Relaxed structures from a DFT study of amorphous Al3Ta; melt-quenched

They can include metastable forms, forms that only their symmetry keeps from distorting, and reference structures, such as a clean host or a free molecule. Many lattices were held, and may come from another functional. Learned potentials proposed many of the starting structures, and made any amorphous part.

A cell of the glass (105 Al and 35 Ta atoms), relaxed in PBEsol with its volume free:
140
Lattice="13.2399 0 0 0 13.2399 0 0 0 13.2399" pbc="T T T"
Al 10.55 3.562 0.017
Al 7.929 4.612 0.114
Al 8.275 7.618 0.076
Al 7.951 12.87 0.189
Ta 5.094 4.32 0.265
Ta 10.64 0.67 0.422
Al 2.382 4.77 0.355
Al 3.838 6.878 0.392
Ta 6.161 2.008 0.48
Al 3.038 2.147 0.61
Al 1.545 8.928 0.552
Al 2.332 12.394 0.564
Ta 12.925 4.741 0.685
Al 5.388 11.184 0.692
Al 7.848 10.174 1.091
Al 13.224 0.122 1.152
Al 6.285 6.571 1.398
Ta 10.264 8.968 1.418
Al 4.539 0.18 1.516
Al 12.249 7.081 1.755
Al 3.894 9.108 1.802
Al 8.91 2.248 1.876
Al 11.415 11.485 1.904
Al 12.556 2.496 2.21
Ta 1.747 6.936 2.314
Al 10.682 4.682 2.448
Al 6.828 3.881 2.542
Al 12.889 9.455 2.51
Al 4.045 5.303 2.645
Al 8.826 6.706 2.573
Ta 8.919 12.425 2.558
Al 1.756 3.645 2.671
Ta 2.204 0.798 2.876
Al 6.729 0.874 2.939
Al 3.397 11.585 2.931
Ta 4.506 2.534 2.961
Al 6.215 8.752 3.11
Al 11.235 0.408 3.213
Al 13.055 5.188 3.41
Al 6.368 11.469 3.448
Ta 0.392 11.925 3.532
Al 1.994 9.5 3.653
Al 8.683 9.676 3.754
Al 10.823 7.999 3.893
Al 6.638 6.186 4.125
Al 3.933 7.626 4.112
Al 8.842 1.385 4.414
Ta 8.92 4.496 4.414
Al 0.186 7.563 4.545
Ta 11.153 10.842 4.603
Al 4.699 0.362 4.729
Ta 0.222 1.162 4.666
Al 11.158 2.882 4.726
Ta 2.137 5.713 4.821
Al 2.6 2.572 4.948
Ta 4.387 10.239 4.991
Al 6.718 2.937 5.088
Al 4.644 4.642 5.099
Al 8.701 12.043 5.14
Al 2.414 12.335 5.336
Ta 11.346 5.623 5.479
Al 8.852 7.043 5.556
Al 0.264 3.821 5.661
Al 0.3 10.007 5.707
Al 10.95 0.061 5.945
Al 6.43 8.362 6.013
Al 2.343 8.543 6.139
Al 11.474 8.332 6.341
Al 6.619 11.117 6.303
Al 0.06 12.388 6.423
Ta 9.011 9.699 6.64
Ta 4.602 2.482 6.778
Ta 6.617 5.599 6.771
Al 4.066 6.641 6.81
Ta 6.766 0.708 6.867
Ta 9.408 2.035 6.919
Al 0.525 6.421 6.985
Al 2.555 4.362 7.119
Al 1.962 1.218 7.152
Al 12.474 1.84 7.152
Al 9.237 4.849 7.18
Ta 4.436 12.412 7.233
Al 4.53 9.55 7.525
Al 11.278 11.016 7.584
Al 7.057 3.216 7.809
Al 8.909 12.552 7.758
Ta 2.134 10.915 7.88
Al 8.192 7.463 8.08
Al 11.471 5.98 8.323
Al 0.12 8.976 8.388
Al 0.365 4.169 8.591
Al 4.828 4.601 8.634
Al 6.917 9.714 8.584
Al 10.553 8.661 8.72
Al 10.894 3.267 8.826
Ta 11.04 0.376 8.922
Al 2.78 8.305 8.873
Al 0.21 12.505 9
Ta 5.491 7.368 9.104
Al 5.336 1.468 9.158
Al 6.63 12.388 9.158
Ta 2.881 2.84 9.321
Al 2.935 0.061 9.351
Ta 8.381 1.603 9.476
Al 7.364 5.386 9.451
Al 9.233 10.672 9.538
Al 1.031 6.415 9.75
Ta 0.058 1.921 9.829
Al 4.277 10.898 9.793
Al 9.651 6.529 10.382
Ta 12.04 10.493 10.402
Al 12.081 7.559 10.56
Al 9.231 4.058 10.829
Al 7.499 8.342 10.771
Al 1.759 11.531 10.8
Ta 11.913 4.765 10.977
Al 3.748 4.972 11.019
Ta 1.124 8.926 11.034
Ta 9.35 12.882 11.025
Al 10.842 1.976 11.094
Al 6.628 3.42 11.161
Al 3.715 7.86 11.199
Al 1.258 4.008 11.274
Al 6.646 0.601 11.374
Al 7.055 10.995 11.542
Ta 12.429 13.094 11.546
Al 1.903 1.015 11.606
Al 4.294 2.322 11.61
Al 6.008 6.252 11.735
Al 9.903 9.023 11.656
Ta 4.267 12.756 11.913
Al 8.559 1.971 12.38
Al 3.379 10.2 12.394
Al 0.812 6.663 12.468
Al 12.921 2.329 12.668
Al 12.241 8.851 12.844
Al 10.536 11.245 12.79
Ta 5.77 8.771 12.914
Al 0.228 11.037 12.918
Al 10.715 6.391 12.982

A cell of the glass (105 Al and 35 Ta atoms), relaxed in PBEsol with its volume free:
140
Lattice="13.2417 0 0 0 13.2417 0 0 0 13.2417" pbc="T T T"
Ta 2.452 9.209 0.076
Al 3.383 11.813 0.122
Ta 12.113 12.515 0.12
Al 13.199 1.972 0.199
Al 7.185 8.906 0.306
Ta 6.49 2.247 0.375
Al 12.587 9.717 0.493
Al 9.05 6.815 0.742
Al 13.168 4.729 0.844
Ta 9.862 11.007 0.81
Ta 4.142 7.195 0.879
Al 9.085 2.412 1.077
Al 4.846 9.946 1.303
Al 2.298 0.524 1.469
Al 7.178 11.349 1.453
Ta 5.256 0.071 1.61
Al 3.987 2.567 1.581
Ta 5.406 4.798 1.558
Al 1.186 11.171 1.762
Al 10.405 0.348 1.901
Ta 0.275 7.476 1.876
Al 11.08 5.818 2.143
Ta 8.414 4.629 2.229
Al 6.734 7.033 2.251
Ta 10.887 8.75 2.3
Ta 11.539 3.066 2.369
Al 2.364 5.594 2.375
Al 13.042 0.641 2.53
Ta 1.345 2.93 2.52
Al 7.798 0.499 2.558
Ta 2.734 8.685 2.84
Al 8.209 9.268 2.758
Ta 11.844 11.441 2.777
Al 6.315 2.565 3.072
Ta 3.516 11.523 3.125
Ta 13.179 4.967 3.628
Al 4.465 6.599 3.704
Al 9.057 6.86 3.692
Al 9.311 11.633 3.708
Al 9.168 2.465 3.848
Al 0.049 9.38 3.835
Al 3.747 0.958 3.852
Al 4.052 3.846 3.888
Al 6.158 12.272 3.889
Al 5.214 9.323 3.973
Al 6.645 5.079 4.225
Al 0.891 12.042 4.294
Al 11.872 7.226 4.362
Al 11.108 0.473 4.456
Al 10.454 4.715 4.518
Al 1.214 1.478 4.704
Ta 1.569 7.167 4.837
Ta 9.938 9.166 4.915
Al 7.453 10.301 5.076
Al 2.466 9.903 5.269
Ta 8.027 0.47 5.37
Ta 12.291 2.899 5.408
Al 1.812 4.277 5.41
Ta 6.934 7.617 5.386
Al 11.81 11.088 5.591
Al 6.53 2.845 5.734
Al 4.522 11.497 5.658
Al 4.045 7.64 6.034
Al 3.669 2.411 6.157
Al 12.821 5.585 6.292
Al 9.738 6.841 6.325
Ta 2.504 13.087 6.291
Al 9.35 3.07 6.433
Ta 4.673 4.992 6.402
Al 13.052 8.513 6.493
Al 9.412 11.35 6.496
Al 5.396 0.579 6.624
Al 12.902 0.204 6.683
Al 7.63 5.152 6.818
Ta 10.232 0.549 7.021
Al 5.465 9.546 6.994
Al 0.832 11.088 7.106
Al 1.098 2.254 7.248
Al 6.838 11.791 7.161
Al 2.158 6.091 7.39
Ta 8.077 9.148 7.467
Al 10.807 9.04 7.652
Al 2.18 8.74 7.797
Al 7.721 1.398 8.039
Al 6.187 7.058 7.959
Al 11.628 2.569 8.071
Al 3.717 11.495 8.171
Al 5.756 3.341 8.315
Al 2.912 3.778 8.315
Al 11.085 5.557 8.46
Ta 0.216 4.404 8.657
Ta 11.436 11.879 8.698
Al 2.698 0.813 8.93
Ta 8.846 6.919 8.899
Al 8.768 3.947 9.031
Al 8.703 12.01 8.966
Ta 13.088 9.585 9.098
Al 0.45 6.992 9.179
Al 5.324 0.689 9.347
Al 4.333 5.861 9.288
Al 4.491 8.658 9.275
Al 10.025 1.192 9.622
Al 6.098 11.029 9.586
Al 0.989 12.102 9.559
Al 9.533 9.698 9.843
Al 6.851 5.449 10.237
Al 7.11 8.554 10.239
Al 11.25 7.739 10.271
Al 0.644 2.561 10.42
Al 2.371 9.723 10.435
Al 11.191 3.454 10.534
Al 2.063 5.09 10.617
Al 7.482 0.444 10.717
Al 3.443 2.652 10.663
Al 3.68 12.095 10.741
Al 12.418 0.287 10.765
Al 6.087 2.854 10.932
Al 9.473 5.842 11.235
Al 12.747 5.398 11.342
Al 11.807 10.408 11.328
Al 10.112 12.319 11.326
Al 3.373 7.418 11.393
Al 8.66 2.726 11.622
Ta 0.377 8.27 11.642
Ta 1.707 0.591 11.742
Ta 5.035 9.657 11.782
Al 7.913 10.784 11.823
Ta 4.56 4.857 12.032
Al 6.016 7.054 12.182
Al 0.981 11.216 12.2
Al 5.896 12.274 12.401
Al 9.756 8.819 12.471
Al 4.208 1.076 12.552
Al 10.802 1.563 12.559
Al 7.461 4.755 12.914
Al 2.191 3.375 12.988
Al 1.757 6.3 13.042
Ta 10.551 4.318 13.108
Al 11.623 7.012 13.096
Ta 8.406 0.025 13.208

A cell of the glass (105 Al and 35 Ta atoms), relaxed in PBEsol with its volume free:
140
Lattice="13.2499 0 0 0 13.2499 0 0 0 13.2499" pbc="T T T"
Al 9.808 10.003 -0.001
Ta 12.456 10.103 0.259
Ta 12.433 5.721 0.436
Al 2.17 6.191 0.448
Al 7.216 10.291 0.351
Al 1.814 1.666 0.524
Al 3.602 3.816 0.592
Al 3.053 12.538 0.57
Ta 10.12 1.014 0.728
Al 8.416 3.462 0.741
Al 4.522 10.311 0.724
Al 8.387 7.91 0.798
Al 6.756 5.88 0.91
Ta 13.185 12.687 1.156
Al 5.075 1.542 1.272
Al 8.262 12.445 1.331
Ta 1.735 10.227 1.364
Al 10.89 7.827 1.504
Ta 12.787 2.872 1.66
Al 10.737 11.763 1.896
Ta 6.05 8.399 2.007
Ta 0.351 7.671 2.149
Al 3.3 8.142 2.232
Al 5.968 3.772 2.326
Al 7.855 1.541 2.393
Al 9.009 5.552 2.379
Al 5.85 12.527 2.396
Al 1.181 4.862 2.477
Al 10.243 3.143 2.708
Al 3.978 5.535 2.79
Al 12.672 10.188 2.924
Al 11.614 0.806 3.037
Ta 3.216 2.796 3
Al 1.038 1.153 3.088
Al 11.907 5.337 3.052
Al 7.509 10.565 3.091
Al 3.487 0.137 3.268
Al 8.62 8.144 3.497
Ta 4.056 10.668 3.471
Al 1.273 11.868 3.746
Ta 6.563 6.26 3.822
Ta 9.023 12.873 3.992
Ta 5.705 1.539 4.116
Al 11.476 7.795 4.116
Ta 1.84 9.271 4.276
Al 10.263 10.366 4.272
Ta 13.089 3.231 4.447
Ta 7.799 3.414 4.374
Ta 0.673 6.663 4.631
Al 5.949 8.955 4.633
Al 5.086 4.076 4.837
Al 2.314 4.391 4.858
Al 9.226 5.826 4.937
Al 10.244 1.955 5.01
Al 6.157 12.093 5.044
Al 3.369 6.98 5.062
Al 11.611 12.471 5.113
Al 0.695 0.781 5.629
Ta 12.707 9.832 5.6
Al 11.672 5.165 5.732
Al 3.458 12.267 5.698
Al 3.518 1.905 5.777
Al 8.139 10.462 5.789
Al 7.68 1.028 5.974
Al 7.738 7.705 6.138
Al 3.956 9.556 6.235
Al 10.246 8.623 6.367
Al 7.117 5.195 6.464
Al 9.14 3.534 6.733
Al 5.256 6.986 6.803
Al 1.547 8.181 6.805
Al 11.962 2.772 6.877
Ta 1.032 5.377 6.941
Al 12.31 7.311 6.927
Al 1.734 10.721 6.986
Al 3.672 4.458 7.124
Al 1.366 2.763 7.25
Ta 6.001 2.909 7.248
Ta 10.437 11.108 7.296
Al 12.974 12.307 7.328
Al 5.129 0.423 7.359
Al 10.357 0.544 7.524
Ta 9.65 6.233 7.623
Al 6.823 11.612 7.712
Ta 2.26 0.273 7.878
Ta 12.743 9.715 8.286
Al 3.11 6.598 8.363
Al 5.756 9.255 8.38
Ta 4.07 11.398 8.398
Al 12.103 4.953 8.516
Al 8.808 9.084 8.491
Al 8.006 1.461 8.589
Al 3.703 2.405 8.843
Al 7.182 6.892 8.772
Al 7.913 4.292 8.882
Al 12.749 1.243 9.023
Ta 10.32 2.871 9.074
Al 0.617 7.258 9.1
Ta 5.247 4.883 9.283
Ta 2.704 9.128 9.328
Al 8.936 12.217 9.308
Al 11.132 7.774 9.361
Ta 1.591 4.479 9.481
Al 1.352 11.479 9.469
Al 11.886 12.069 9.668
Al 6.11 2.396 10.124
Al 4.837 7.503 10.185
Al 6.278 12.781 10.152
Al 10.102 5.411 10.269
Al 3.42 12.879 10.519
Al 1.662 1.838 10.636
Al 12.481 3.339 10.601
Ta 10.263 10.166 10.574
Al 7.409 10.052 10.669
Al 2.434 6.556 10.926
Al 13.031 9.914 10.895
Al 4.754 10.21 10.931
Al 9.969 1.069 11.103
Al 12.952 5.906 11.1
Al 3.564 3.791 11.197
Al 7.182 5.723 11.217
Al 8.834 7.83 11.168
Al 8.705 3.425 11.344
Al 2.222 10.424 11.889
Al 4.456 1.422 12.013
Ta 8.509 12.122 11.969
Ta 0.99 12.727 11.962
Al 11.283 7.87 12.117
Al 11.318 12.253 12.332
Al 4.705 5.908 12.388
Al 6.205 8.193 12.433
Al 12.532 1.457 12.53
Ta 6.071 3.635 12.572
Al 1.029 3.994 12.589
Al 0.793 8.099 12.645
Ta 3.531 8.271 12.58
Al 7.495 1.294 12.652
Al 5.784 12.395 12.811
Ta 9.468 5.752 12.903
Al 10.928 3.508 13.032

A cell of the glass (105 Al and 35 Ta atoms), relaxed in PBEsol with its volume free:
140
Lattice="13.2418 0 0 0 13.2418 0 0 0 13.2418" pbc="T T T"
Ta 12.506 10.044 0.253
Al 7.243 10.248 0.394
Ta 12.39 5.726 0.463
Al 2.191 6.204 0.46
Al 1.758 1.662 0.553
Al 3.583 3.787 0.603
Ta 10.08 0.972 0.738
Al 8.375 3.425 0.822
Al 8.353 7.884 0.831
Al 4.531 10.388 0.766
Al 6.728 5.853 0.958
Al 4.977 1.461 1.225
Ta 13.197 12.723 1.174
Al 8.24 12.415 1.363
Al 10.87 7.84 1.527
Ta 1.879 10.687 1.502
Ta 12.765 2.895 1.749
Al 10.733 11.708 1.838
Ta 0.337 7.734 2.111
Al 3.175 8.355 2.091
Ta 5.983 8.376 2.083
Al 5.941 3.659 2.323
Al 7.675 1.473 2.436
Al 9.024 5.523 2.376
Al 5.83 12.408 2.382
Al 1.222 4.88 2.456
Al 4.06 5.538 2.68
Al 3.139 13.116 2.711
Al 10.212 3.09 2.752
Al 12.712 10.228 2.895
Ta 3.143 2.726 3.005
Al 11.565 0.732 3.051
Al 11.953 5.304 3.087
Al 7.586 10.498 3.12
Al 0.946 1.175 3.2
Al 8.656 8.081 3.503
Ta 4.122 10.628 3.583
Ta 6.547 6.243 3.847
Ta 8.981 12.836 3.947
Ta 5.325 1.272 4.081
Al 11.547 7.786 4.125
Al 1.029 11.928 4.061
Al 10.279 10.341 4.236
Ta 7.823 3.371 4.317
Ta 1.839 9.35 4.275
Ta 0.132 3.371 4.579
Ta 0.803 6.717 4.587
Al 3.699 7.344 4.605
Al 6.092 8.977 4.729
Al 5.124 3.948 4.808
Al 2.543 4.64 4.788
Al 9.258 5.737 4.927
Al 10.097 1.843 5.03
Al 6.158 11.969 5.132
Al 11.475 12.461 5.24
Ta 12.716 9.86 5.608
Al 3.412 12.457 5.579
Al 0.587 0.83 5.732
Al 11.712 5.189 5.724
Al 7.506 1.035 5.845
Al 3.335 1.969 5.793
Al 8.213 10.461 5.867
Al 7.807 7.633 6.14
Al 4.024 9.622 6.269
Al 7.099 5.15 6.407
Al 10.278 8.603 6.385
Al 9.102 3.515 6.691
Al 5.238 6.971 6.708
Al 11.879 2.737 6.794
Al 1.667 8.164 6.767
Ta 1.068 5.364 6.9
Al 12.385 7.322 6.894
Al 1.777 10.745 6.965
Al 3.666 4.433 7.139
Al 5.068 0.449 7.302
Ta 5.97 2.911 7.255
Al 1.289 2.768 7.356
Al 12.961 12.256 7.369
Al 10.385 0.481 7.539
Ta 10.469 11.015 7.507
Ta 9.68 6.189 7.6
Al 6.891 11.688 7.758
Ta 2.201 0.267 7.951
Ta 12.792 9.671 8.284
Al 3.15 6.584 8.362
Al 5.787 9.27 8.406
Ta 4.108 11.424 8.403
Al 7.968 1.411 8.466
Al 12.12 4.92 8.498
Al 8.738 9.025 8.508
Al 7.157 6.864 8.721
Al 3.712 2.382 8.866
Al 7.915 4.299 8.851
Al 12.711 1.251 9.016
Ta 10.29 2.83 9.032
Al 0.664 7.236 9.082
Ta 5.233 4.878 9.285
Al 11.125 7.76 9.313
Ta 2.774 9.122 9.299
Al 8.976 12.31 9.405
Ta 1.593 4.483 9.479
Al 1.39 11.393 9.472
Al 11.99 12.045 9.76
Al 6.21 2.451 10.086
Al 4.867 7.505 10.201
Al 6.294 12.833 10.158
Al 10.11 5.396 10.252
Ta 10.246 10.145 10.514
Al 3.379 12.954 10.458
Al 12.417 3.336 10.611
Al 1.617 1.892 10.657
Al 7.399 10.084 10.719
Al 2.467 6.54 10.916
Al 12.994 9.807 10.88
Al 4.713 10.252 10.957
Al 9.989 1.108 11.144
Al 12.94 5.889 11.094
Al 3.562 3.776 11.208
Al 7.148 5.722 11.195
Al 8.796 7.826 11.162
Al 8.696 3.441 11.35
Ta 0.851 12.723 11.813
Al 4.628 1.432 11.903
Al 2.089 10.382 11.948
Ta 8.546 12.127 12.025
Al 11.242 7.824 12.096
Al 4.692 5.907 12.42
Al 11.313 12.212 12.369
Al 6.192 8.192 12.461
Al 12.502 1.499 12.589
Ta 6.072 3.637 12.582
Al 0.981 3.985 12.623
Al 0.778 8.024 12.602
Ta 3.526 8.288 12.581
Al 7.508 1.303 12.677
Al 5.895 12.354 12.824
Ta 9.408 5.728 12.883
Al 10.885 3.507 13.113
Al 9.823 9.937 13.194
Al 3.183 12.659 13.212
